Relaxed structures from a DFT study of EtSH adsorbed on fluorinated bixbyite Y2O3(111), with 3.1 bridging F per nm²

They can include metastable forms and reference structures, such as a clean host or a free molecule. Learned potentials proposed many of the starting structures, and made any amorphous part.

A slab (C2F12H6O66SY48), relaxed in r2SCAN+rVV10 with the first 43 atoms held:
135
Lattice="14.9658 0 0 -7.4829 12.9608 0 0 0 30" pbc="T T F"
F 4.047 0.017 5.001
F 12.923 3.493 5
F 5.474 9.456 5.006
F 0.049 6.609 5.212
F -1.782 9.61 5.212
F 1.732 9.696 5.212
O 3.622 6.319 5.573
O -3.82 6.661 5.574
O 0.197 12.935 5.573
O 10.936 0.109 5.799
O 9.258 3.16 5.781
O 2.113 3.43 5.799
O 5.593 3.358 5.781
O 7.597 6.435 5.781
O 9.4 9.412 5.8
Y -1.974 5.538 6.064
Y 3.67 8.479 6.064
Y -1.698 11.896 6.064
Y 3.773 2.04 6.223
Y 7.346 2.067 6.154
Y 11.31 2.242 6.223
Y 9.499 5.325 6.154
Y 5.602 5.561 6.154
Y 7.366 8.671 6.223
Y 0 8.637 6.348
Y 1.764 5.469 6.401
Y -3.626 8.694 6.401
Y 1.86 11.75 6.401
Y 0.272 2.369 6.498
Y -5.563 11.536 6.499
Y 5.291 12.004 6.497
O 1.866 0.789 6.745
O 13.347 1.215 6.743
O 7.237 10.947 6.746
O 5.519 0.789 7.097
O 11.52 4.381 7.097
O -0.263 4.499 7.071
O 5.409 7.783 7.095
O 3.713 10.479 7.072
O -3.451 10.934 7.072
O -1.658 7.551 7.281
O 1.77 7.746 7.28
O -0.112 10.617 7.281
O 7.579 2.319 8.296
O 5.697 5.232 8.296
O 9.158 5.4 8.293
O 11.045 1.947 8.457
O 3.65 2.416 8.46
O 7.749 8.587 8.457
O 2.031 5.144 8.617
O -4.047 8.624 8.616
O 2.01 12.148 8.614
O 0.251 2.146 8.723
O -5.746 11.665 8.725
O 5.5 12.102 8.722
Y 2.117 0.929 9.101
Y 13.1 1.365 9.098
Y 7.234 10.657 9.101
Y 5.635 1.33 9.187
Y 10.989 4.209 9.184
Y 5.814 7.411 9.186
Y 0 4.328 9.31
Y 7.479 4.317 9.345
Y -3.734 10.787 9.313
Y 3.736 10.803 9.304
Y 9.15 1.231 9.443
Y 3.972 4.416 9.447
Y 9.317 7.305 9.441
Y 1.866 7.263 9.505
Y -2.131 7.7 9.506
Y 0.254 10.949 9.502
O -0.256 6.498 9.885
O 1.988 9.489 9.871
O -1.721 9.93 9.877
O 4.029 0.003 10.003
O 12.941 3.483 9.999
O 5.474 9.464 10.002
O 7.218 0.066 10.162
O 11.286 6.208 10.152
O 3.927 6.674 10.165
O 5.79 3.218 10.37
O 9.275 3.403 10.368
O 7.369 6.331 10.368
O 13.196 0.881 11.332
O 1.651 1.09 11.334
O 7.606 10.979 11.336
O 9.574 0.864 11.525
O 3.444 4.236 11.531
O 9.423 7.854 11.525
O 3.737 11.117 11.546
O 0.273 4.17 11.551
O -4.005 10.628 11.559
O 1.632 7.405 11.831
O -1.934 7.836 11.805
O 0.279 10.684 11.831
Y -0.288 6.296 12.13
Y 2.185 9.566 12.091
Y -1.871 10.062 12.119
Y -1.753 3.171 12.205
Y 5.617 9.855 12.208
Y -3.859 12.889 12.209
Y -7.481 12.957 12.26
Y 3.652 6.373 12.397
Y 11.16 6.587 12.381
Y 0.134 12.945 12.397
Y 9.367 3.071 12.517
Y 5.457 3.306 12.519
Y 7.609 6.575 12.518
Y 11.308 0.167 12.552
Y 1.968 3.089 12.556
Y 9.176 9.699 12.56
O -2.123 5.211 12.811
O 4.026 8.52 12.818
O -1.904 12.187 12.807
O 7.369 2.203 12.883
O 9.356 5.275 12.88
O 5.698 5.473 12.886
O 3.808 1.956 13.066
O 11.363 2.322 13.061
O 7.273 8.678 13.068
F -0.052 2.031 13.406
F 5.746 11.897 13.406
F -5.695 11.983 13.408
F 2.08 5.134 13.651
F -4.113 8.532 13.69
F 1.999 12.247 13.679
S -0.727 8.384 14.399
H 2.135 8.633 14.817
H 1.469 10.308 14.819
H -1.899 8.044 14.967
C 1.588 9.385 15.397
C 0.247 8.852 15.873
H 2.218 9.633 16.252
H -0.31 9.61 16.423
H 0.367 7.967 16.495

A slab (C2F12H6O66SY48), relaxed in r2SCAN+rVV10 with the first 43 atoms held:
135
Lattice="14.9658 0 0 -7.4829 12.9608 0 0 0 30" pbc="T T F"
F 4.047 0.017 5.001
F 12.923 3.493 5
F 5.474 9.456 5.006
F 0.049 6.609 5.212
F -1.782 9.61 5.212
F 1.732 9.696 5.212
O 3.622 6.319 5.573
O -3.82 6.661 5.574
O 0.197 12.935 5.573
O 10.936 0.109 5.799
O 9.258 3.16 5.781
O 2.113 3.43 5.799
O 5.593 3.358 5.781
O 7.597 6.435 5.781
O 9.4 9.412 5.8
Y -1.974 5.538 6.064
Y 3.67 8.479 6.064
Y -1.698 11.896 6.064
Y 3.773 2.04 6.223
Y 7.346 2.067 6.154
Y 11.31 2.242 6.223
Y 9.499 5.325 6.154
Y 5.602 5.561 6.154
Y 7.366 8.671 6.223
Y 0 8.637 6.348
Y 1.764 5.469 6.401
Y -3.626 8.694 6.401
Y 1.86 11.75 6.401
Y 0.272 2.369 6.498
Y -5.563 11.536 6.499
Y 5.291 12.004 6.497
O 1.866 0.789 6.745
O 13.347 1.215 6.743
O 7.237 10.947 6.746
O 5.519 0.789 7.097
O 11.52 4.381 7.097
O -0.263 4.499 7.071
O 5.409 7.783 7.095
O 3.713 10.479 7.072
O -3.451 10.934 7.072
O -1.658 7.551 7.281
O 1.77 7.746 7.28
O -0.112 10.617 7.281
O 7.581 2.326 8.294
O 5.703 5.234 8.296
O 9.168 5.409 8.298
O 11.045 1.952 8.457
O 3.649 2.418 8.458
O 7.753 8.588 8.461
O 2.036 5.14 8.612
O -4.038 8.625 8.619
O 2.009 12.151 8.616
O 0.249 2.14 8.72
O -5.747 11.666 8.724
O 5.494 12.1 8.723
Y 2.118 0.929 9.1
Y 13.096 1.362 9.098
Y 7.231 10.659 9.1
Y 5.635 1.336 9.184
Y 10.996 4.218 9.188
Y 5.821 7.412 9.186
Y 0.004 4.317 9.3
Y 7.485 4.322 9.346
Y -3.733 10.793 9.31
Y 3.726 10.8 9.312
Y 9.151 1.235 9.442
Y 3.977 4.417 9.446
Y 1.876 7.261 9.495
Y 9.327 7.31 9.451
Y -2.119 7.707 9.51
Y 0.253 10.952 9.508
O -0.254 6.486 9.874
O 1.973 9.484 9.861
O -1.727 9.931 9.892
O 4.03 0.009 10
O 12.943 3.481 9.998
O 5.471 9.465 10.003
O 7.216 0.077 10.156
O 11.307 6.221 10.171
O 3.936 6.671 10.161
O 5.792 3.224 10.369
O 9.282 3.409 10.37
O 7.378 6.334 10.372
O 13.189 0.878 11.334
O 1.649 1.09 11.333
O 7.601 10.982 11.333
O 9.573 0.864 11.525
O 0.277 4.15 11.533
O 3.445 4.236 11.533
O 9.434 7.854 11.536
O -4.007 10.639 11.547
O 3.721 11.111 11.563
O 1.643 7.374 11.808
O -1.863 7.844 11.84
O 0.268 10.704 11.822
Y -0.266 6.271 12.096
Y 2.169 9.533 12.106
Y -1.888 10.058 12.127
Y -1.754 3.166 12.204
Y 5.611 9.855 12.208
Y -3.86 12.892 12.207
Y 7.48 12.957 12.26
Y 7.604 0.001 12.386
Y 3.658 6.367 12.391
Y -3.774 6.61 12.406
Y 9.373 3.082 12.52
Y 5.459 3.31 12.518
Y 7.623 6.578 12.521
Y 11.299 0.166 12.558
Y 1.967 3.083 12.553
Y 9.178 9.709 12.556
O -2.102 5.211 12.808
O 4.031 8.509 12.818
O -1.91 12.189 12.809
O 7.372 2.218 12.877
O 9.382 5.287 12.887
O 5.706 5.474 12.887
O 3.809 1.959 13.064
O 11.364 2.324 13.061
O 7.275 8.681 13.066
F -0.053 2.031 13.405
F 5.743 11.897 13.409
F -5.697 11.987 13.403
F 2.04 5.146 13.636
F -4.058 8.609 13.634
F 1.965 12.314 13.732
S 0.536 9.456 14.58
H 0.956 10.733 14.728
H 3.349 8.776 15.271
H 1.194 7.657 15.941
C 1.332 8.734 16.06
C 2.801 9.098 16.159
H 2.926 10.177 16.265
H 0.764 9.05 16.935
H 3.242 8.619 17.035

A slab (C2F12H6O66SY48), relaxed in r2SCAN+rVV10 with the first 43 atoms held:
135
Lattice="14.9658 0 0 -7.4829 12.9608 0 0 0 30" pbc="T T F"
F 4.047 0.017 5.001
F 12.923 3.493 5
F 5.474 9.456 5.006
F 0.049 6.609 5.212
F -1.782 9.61 5.212
F 1.732 9.696 5.212
O 3.622 6.319 5.573
O -3.82 6.661 5.574
O 0.197 12.935 5.573
O 10.936 0.109 5.799
O 9.258 3.16 5.781
O 2.113 3.43 5.799
O 5.593 3.358 5.781
O 7.597 6.435 5.781
O 9.4 9.412 5.8
Y -1.974 5.538 6.064
Y 3.67 8.479 6.064
Y -1.698 11.896 6.064
Y 3.773 2.04 6.223
Y 7.346 2.067 6.154
Y 11.31 2.242 6.223
Y 9.499 5.325 6.154
Y 5.602 5.561 6.154
Y 7.366 8.671 6.223
Y 0 8.637 6.348
Y 1.764 5.469 6.401
Y -3.626 8.694 6.401
Y 1.86 11.75 6.401
Y 0.272 2.369 6.498
Y -5.563 11.536 6.499
Y 5.291 12.004 6.497
O 1.866 0.789 6.745
O 13.347 1.215 6.743
O 7.237 10.947 6.746
O 5.519 0.789 7.097
O 11.52 4.381 7.097
O -0.263 4.499 7.071
O 5.409 7.783 7.095
O 3.713 10.479 7.072
O -3.451 10.934 7.072
O -1.658 7.551 7.281
O 1.77 7.746 7.28
O -0.112 10.617 7.281
O 7.582 2.322 8.296
O 5.705 5.233 8.296
O 9.169 5.408 8.298
O 11.045 1.952 8.459
O 3.651 2.418 8.459
O 7.755 8.587 8.46
O 2.037 5.141 8.613
O -4.039 8.623 8.618
O 2.008 12.15 8.616
O 0.25 2.141 8.72
O -5.748 11.667 8.723
O 5.494 12.1 8.723
Y 2.119 0.93 9.1
Y 13.097 1.362 9.098
Y 7.23 10.659 9.099
Y 5.638 1.333 9.187
Y 10.996 4.216 9.188
Y 5.823 7.411 9.185
Y 0.006 4.318 9.301
Y 7.486 4.32 9.346
Y -3.737 10.794 9.306
Y 3.726 10.798 9.311
Y 9.151 1.233 9.447
Y 3.977 4.416 9.446
Y 1.877 7.264 9.498
Y 9.327 7.309 9.452
Y -2.119 7.705 9.507
Y 0.253 10.95 9.508
O -0.253 6.488 9.874
O 1.972 9.486 9.862
O -1.73 9.931 9.885
O 4.031 0.009 9.999
O 12.945 3.482 9.997
O 5.473 9.464 10
O 7.217 0.072 10.165
O 11.309 6.22 10.171
O 3.937 6.673 10.16
O 5.794 3.222 10.37
O 9.282 3.407 10.371
O 7.379 6.332 10.372
O 13.194 0.879 11.332
O 1.652 1.093 11.333
O 7.604 10.983 11.331
O 9.572 0.862 11.53
O 0.281 4.153 11.535
O 3.447 4.238 11.534
O 9.436 7.854 11.537
O -4.013 10.642 11.54
O 3.726 11.111 11.557
O 1.644 7.378 11.813
O -1.86 7.846 11.843
O 0.259 10.689 11.827
Y -0.266 6.273 12.096
Y 2.165 9.545 12.115
Y -1.897 10.06 12.111
Y -1.752 3.167 12.203
Y 5.613 9.856 12.204
Y -3.858 12.894 12.207
Y -7.483 12.958 12.259
Y 3.663 6.371 12.387
Y -3.773 6.608 12.407
Y 0.128 12.945 12.4
Y 9.373 3.078 12.521
Y 5.463 3.308 12.52
Y 7.625 6.577 12.521
Y 11.303 0.164 12.556
Y 1.971 3.084 12.555
Y 9.178 9.71 12.555
O -2.101 5.211 12.806
O 4.035 8.513 12.82
O -1.911 12.183 12.812
O 7.373 2.209 12.882
O 9.383 5.286 12.887
O 5.709 5.474 12.888
O 3.812 1.96 13.064
O 11.366 2.323 13.059
O 7.277 8.681 13.065
F -0.05 2.032 13.404
F 5.746 11.896 13.407
F -5.695 11.987 13.402
F 2.055 5.147 13.647
F -4.048 8.617 13.627
F 1.993 12.28 13.715
S 1.022 9.249 14.848
H 1.528 10.481 15.073
H 3.247 8.426 15.184
H 2.001 7.215 15.474
C 2.299 8.244 15.694
C 2.368 8.502 17.185
H 2.654 9.534 17.391
H 3.118 7.849 17.635
H 1.409 8.31 17.667

A slab (C2F12H6O66SY48), relaxed in r2SCAN+rVV10 with the first 43 atoms held:
135
Lattice="14.9658 0 0 -7.4829 12.9608 0 0 0 30" pbc="T T F"
F 4.047 0.017 5.001
F 12.923 3.493 5
F 5.474 9.456 5.006
F 0.049 6.609 5.212
F -1.782 9.61 5.212
F 1.732 9.696 5.212
O 3.622 6.319 5.573
O -3.82 6.661 5.574
O 0.197 12.935 5.573
O 10.936 0.109 5.799
O 9.258 3.16 5.781
O 2.113 3.43 5.799
O 5.593 3.358 5.781
O 7.597 6.435 5.781
O 9.4 9.412 5.8
Y -1.974 5.538 6.064
Y 3.67 8.479 6.064
Y -1.698 11.896 6.064
Y 3.773 2.04 6.223
Y 7.346 2.067 6.154
Y 11.31 2.242 6.223
Y 9.499 5.325 6.154
Y 5.602 5.561 6.154
Y 7.366 8.671 6.223
Y 0 8.637 6.348
Y 1.764 5.469 6.401
Y -3.626 8.694 6.401
Y 1.86 11.75 6.401
Y 0.272 2.369 6.498
Y -5.563 11.536 6.499
Y 5.291 12.004 6.497
O 1.866 0.789 6.745
O 13.347 1.215 6.743
O 7.237 10.947 6.746
O 5.519 0.789 7.097
O 11.52 4.381 7.097
O -0.263 4.499 7.071
O 5.409 7.783 7.095
O 3.713 10.479 7.072
O -3.451 10.934 7.072
O -1.658 7.551 7.281
O 1.77 7.746 7.28
O -0.112 10.617 7.281
O 7.582 2.322 8.292
O 5.713 5.227 8.291
O 9.163 5.402 8.292
O 11.049 1.95 8.455
O 3.655 2.41 8.457
O 7.75 8.593 8.458
O 2.041 5.133 8.613
O -4.049 8.629 8.615
O 1.998 12.148 8.621
O 0.258 2.144 8.728
O -5.738 11.663 8.73
O 5.484 12.1 8.73
Y 2.113 0.931 9.075
Y 13.102 1.366 9.097
Y 7.224 10.661 9.102
Y 5.643 1.343 9.179
Y 10.996 4.213 9.186
Y 5.821 7.411 9.184
Y 0.011 4.346 9.329
Y 7.489 4.325 9.344
Y -3.714 10.771 9.318
Y 3.704 10.788 9.337
Y 9.158 1.238 9.421
Y 3.981 4.419 9.442
Y 9.321 7.306 9.44
Y 1.884 7.259 9.504
Y -2.126 7.681 9.49
Y 0.236 10.941 9.517
O -0.249 6.503 9.885
O 1.945 9.487 9.906
O -1.729 9.906 9.905
O 4.04 0.009 10.008
O -2.014 3.486 10.001
O 5.467 9.466 10.009
O 7.209 0.092 10.185
O 11.274 6.204 10.152
O 3.962 6.649 10.151
O 5.806 3.219 10.368
O 9.281 3.403 10.369
O 7.382 6.335 10.367
O 13.198 0.882 11.328
O 1.665 1.063 11.337
O 7.614 10.989 11.331
O 9.599 0.866 11.503
O 3.467 4.205 11.528
O 9.43 7.871 11.522
O 0.297 4.182 11.578
O -3.945 10.677 11.599
O 3.696 11.103 11.588
O 1.701 7.319 11.746
O -1.953 7.82 11.739
O 0.21 10.758 11.794
Y -3.973 12.917 12.137
Y -1.738 3.198 12.206
Y -0.28 6.367 12.183
Y 2.097 9.49 12.194
Y 5.578 9.846 12.214
Y -1.863 9.925 12.197
Y 7.459 12.955 12.263
Y 7.749 0.002 12.363
Y 3.667 6.36 12.393
Y -3.791 6.601 12.387
Y 9.384 3.092 12.52
Y 5.473 3.3 12.51
Y 7.615 6.584 12.516
Y 9.173 9.71 12.549
Y 11.33 0.165 12.558
Y 1.977 3.107 12.573
O -2.115 5.228 12.8
O 4.01 8.505 12.811
O 7.386 2.178 12.887
O 9.365 5.287 12.879
O 5.729 5.454 12.874
O 11.37 2.335 13.044
O 3.837 1.909 13.059
O 7.276 8.691 13.062
O -1.923 12.213 13.112
F -0.041 2.025 13.399
F 5.746 11.902 13.408
F -5.706 11.999 13.405
F -4.031 8.627 13.598
F 2.182 5.07 13.695
F 2.015 12.344 13.699
H -1.999 12.499 14.03
S -0.002 8.646 14.08
H 1.441 6.56 15.652
H 2.342 8.066 15.827
C 0.196 8.319 15.871
C 1.455 7.524 16.163
H -0.694 7.784 16.207
H 0.217 9.284 16.378
H 1.551 7.345 17.238

A slab (C2F12H6O66SY48), relaxed in r2SCAN+rVV10 with the first 43 atoms held:
135
Lattice="14.9658 0 0 -7.4829 12.9608 0 0 0 30" pbc="T T F"
F 4.047 0.017 5.001
F 12.923 3.493 5
F 5.474 9.456 5.006
F 0.049 6.609 5.212
F -1.782 9.61 5.212
F 1.732 9.696 5.212
O 3.622 6.319 5.573
O -3.82 6.661 5.574
O 0.197 12.935 5.573
O 10.936 0.109 5.799
O 9.258 3.16 5.781
O 2.113 3.43 5.799
O 5.593 3.358 5.781
O 7.597 6.435 5.781
O 9.4 9.412 5.8
Y -1.974 5.538 6.064
Y 3.67 8.479 6.064
Y -1.698 11.896 6.064
Y 3.773 2.04 6.223
Y 7.346 2.067 6.154
Y 11.31 2.242 6.223
Y 9.499 5.325 6.154
Y 5.602 5.561 6.154
Y 7.366 8.671 6.223
Y 0 8.637 6.348
Y 1.764 5.469 6.401
Y -3.626 8.694 6.401
Y 1.86 11.75 6.401
Y 0.272 2.369 6.498
Y -5.563 11.536 6.499
Y 5.291 12.004 6.497
O 1.866 0.789 6.745
O 13.347 1.215 6.743
O 7.237 10.947 6.746
O 5.519 0.789 7.097
O 11.52 4.381 7.097
O -0.263 4.499 7.071
O 5.409 7.783 7.095
O 3.713 10.479 7.072
O -3.451 10.934 7.072
O -1.658 7.551 7.281
O 1.77 7.746 7.28
O -0.112 10.617 7.281
O 7.581 2.317 8.299
O 5.697 5.232 8.299
O 9.166 5.407 8.299
O 11.04 1.949 8.458
O 3.652 2.421 8.461
O 7.756 8.582 8.459
O 2.037 5.148 8.616
O -4.039 8.62 8.618
O 2.004 12.147 8.615
O 0.25 2.141 8.72
O -5.75 11.669 8.72
O 5.499 12.102 8.717
Y 2.12 0.931 9.103
Y 13.096 1.365 9.094
Y 7.232 10.656 9.096
Y 5.633 1.329 9.191
Y 10.991 4.212 9.188
Y 5.821 7.409 9.187
Y 0.003 4.319 9.298
Y 7.483 4.319 9.343
Y -3.742 10.796 9.303
Y 3.736 10.802 9.299
Y 9.149 1.228 9.45
Y 3.972 4.42 9.455
Y 1.873 7.275 9.507
Y 9.328 7.308 9.457
Y -2.116 7.696 9.509
Y 0.245 10.942 9.506
O -0.241 6.487 9.881
O 1.982 9.502 9.878
O -1.74 9.924 9.881
O 4.026 0.011 10.006
O 12.94 3.483 9.992
O 5.474 9.46 9.992
O 7.219 0.057 10.164
O 11.309 6.215 10.172
O 3.927 6.679 10.172
O 5.791 3.222 10.371
O 9.277 3.403 10.372
O 7.379 6.33 10.373
O 13.182 0.882 11.323
O 1.656 1.101 11.338
O 7.598 10.979 11.321
O 9.563 0.86 11.539
O 0.275 4.137 11.521
O 3.446 4.242 11.549
O 9.442 7.85 11.546
O -4.032 10.649 11.53
O 3.753 11.125 11.524
O 1.627 7.436 11.836
O -1.848 7.832 11.839
O 0.233 10.647 11.844
Y -0.244 6.256 12.11
Y 2.185 9.609 12.105
Y -1.933 10.042 12.103
Y -1.76 3.163 12.2
Y 5.621 9.855 12.2
Y -3.875 12.882 12.23
Y 7.475 12.958 12.248
Y 3.646 6.398 12.401
Y -3.764 6.603 12.404
Y 0.13 12.922 12.393
Y 9.366 3.073 12.523
Y 5.461 3.323 12.517
Y 7.626 6.575 12.522
Y 11.307 0.157 12.55
Y 1.957 3.089 12.553
Y 9.175 9.714 12.561
O -2.094 5.206 12.806
O 4.021 8.537 12.806
O -1.911 12.184 12.768
O 7.364 2.198 12.887
O 9.385 5.281 12.885
O 5.7 5.486 12.882
O 3.816 1.968 13.094
O 11.358 2.316 13.058
O 7.278 8.678 13.057
F -0.06 2.031 13.393
F 5.745 11.898 13.393
F -5.742 11.977 13.37
F 1.953 5.184 13.577
F -3.981 8.656 13.586
F 2.01 12.1 13.601
H 4.188 0.904 14.852
H 6.676 1.085 15.135
H -1.601 11.666 15.123
S -3.525 12.916 15.797
C 6.697 0.475 16.043
C -1.812 12.321 15.97
H 7.704 0.06 16.15
H 6.504 1.136 16.89
H -1.814 11.723 16.883

A slab (C2F12H6O66SY48), relaxed in r2SCAN+rVV10 with the first 43 atoms held:
135
Lattice="14.9658 0 0 -7.4829 12.9608 0 0 0 30" pbc="T T F"
F 4.047 0.017 5.001
F 12.923 3.493 5
F 5.474 9.456 5.006
F 0.049 6.609 5.212
F -1.782 9.61 5.212
F 1.732 9.696 5.212
O 3.622 6.319 5.573
O -3.82 6.661 5.574
O 0.197 12.935 5.573
O 10.936 0.109 5.799
O 9.258 3.16 5.781
O 2.113 3.43 5.799
O 5.593 3.358 5.781
O 7.597 6.435 5.781
O 9.4 9.412 5.8
Y -1.974 5.538 6.064
Y 3.67 8.479 6.064
Y -1.698 11.896 6.064
Y 3.773 2.04 6.223
Y 7.346 2.067 6.154
Y 11.31 2.242 6.223
Y 9.499 5.325 6.154
Y 5.602 5.561 6.154
Y 7.366 8.671 6.223
Y 0 8.637 6.348
Y 1.764 5.469 6.401
Y -3.626 8.694 6.401
Y 1.86 11.75 6.401
Y 0.272 2.369 6.498
Y -5.563 11.536 6.499
Y 5.291 12.004 6.497
O 1.866 0.789 6.745
O 13.347 1.215 6.743
O 7.237 10.947 6.746
O 5.519 0.789 7.097
O 11.52 4.381 7.097
O -0.263 4.499 7.071
O 5.409 7.783 7.095
O 3.713 10.479 7.072
O -3.451 10.934 7.072
O -1.658 7.551 7.281
O 1.77 7.746 7.28
O -0.112 10.617 7.281
O 7.581 2.327 8.291
O 5.708 5.229 8.292
O 9.162 5.402 8.291
O 11.049 1.951 8.454
O 3.652 2.412 8.457
O 7.748 8.592 8.457
O 2.037 5.135 8.614
O -4.048 8.629 8.616
O 2 12.153 8.618
O 0.257 2.142 8.728
O -5.735 11.661 8.731
O 5.485 12.1 8.729
Y 2.114 0.929 9.076
Y 13.101 1.364 9.096
Y 7.225 10.66 9.102
Y 5.641 1.348 9.178
Y 10.996 4.214 9.186
Y 5.816 7.413 9.185
Y 0.01 4.342 9.328
Y 7.487 4.328 9.344
Y -3.711 10.768 9.321
Y 3.705 10.789 9.336
Y 9.157 1.243 9.42
Y 3.977 4.422 9.443
Y 9.319 7.307 9.439
Y 1.873 7.264 9.509
Y -2.125 7.678 9.493
Y 0.239 10.95 9.51
O -0.254 6.494 9.89
O 1.945 9.491 9.903
O -1.721 9.902 9.902
O 4.042 0.007 10.008
O 12.951 3.483 10
O 5.466 9.468 10.008
O 7.209 0.103 10.18
O 11.272 6.205 10.152
O 3.95 6.654 10.154
O 5.804 3.223 10.368
O 9.281 3.405 10.369
O 7.378 6.337 10.367
O 13.196 0.879 11.329
O 1.667 1.06 11.338
O 7.616 10.988 11.33
O 9.6 0.87 11.504
O 3.462 4.206 11.529
O 9.429 7.872 11.519
O 0.292 4.175 11.579
O -3.935 10.671 11.604
O 3.698 11.107 11.585
O -1.95 7.815 11.743
O 1.676 7.338 11.758
O 0.221 10.783 11.778
Y -3.969 12.912 12.138
Y -1.742 3.188 12.205
Y -0.286 6.342 12.19
Y 2.094 9.507 12.193
Y 5.579 9.846 12.213
Y -1.832 9.923 12.189
Y 7.46 12.952 12.263
Y 7.746 0.014 12.357
Y 3.654 6.367 12.397
Y -3.795 6.602 12.389
Y 9.384 3.097 12.52
Y 5.47 3.307 12.509
Y 7.61 6.586 12.516
Y 11.329 0.164 12.559
Y 1.978 3.105 12.575
Y 9.178 9.708 12.552
O -2.127 5.217 12.792
O 4.006 8.51 12.801
O 7.385 2.188 12.887
O 9.359 5.289 12.88
O 5.718 5.462 12.874
O 11.367 2.331 13.049
O 3.839 1.908 13.058
O 7.276 8.693 13.062
O -1.917 12.212 13.116
F -0.041 2.021 13.399
F 5.745 11.901 13.408
F -5.704 11.997 13.405
F -4.055 8.606 13.618
F 2.17 5.074 13.683
F 2.009 12.328 13.698
H -1.991 12.515 14.028
S 0.006 8.613 14.079
H -1.256 10.774 15.742
H 0.496 11.036 15.706
C -0.094 8.96 15.872
C -0.301 10.438 16.154
H -0.914 8.368 16.277
H 0.831 8.605 16.325
H -0.313 10.627 17.23
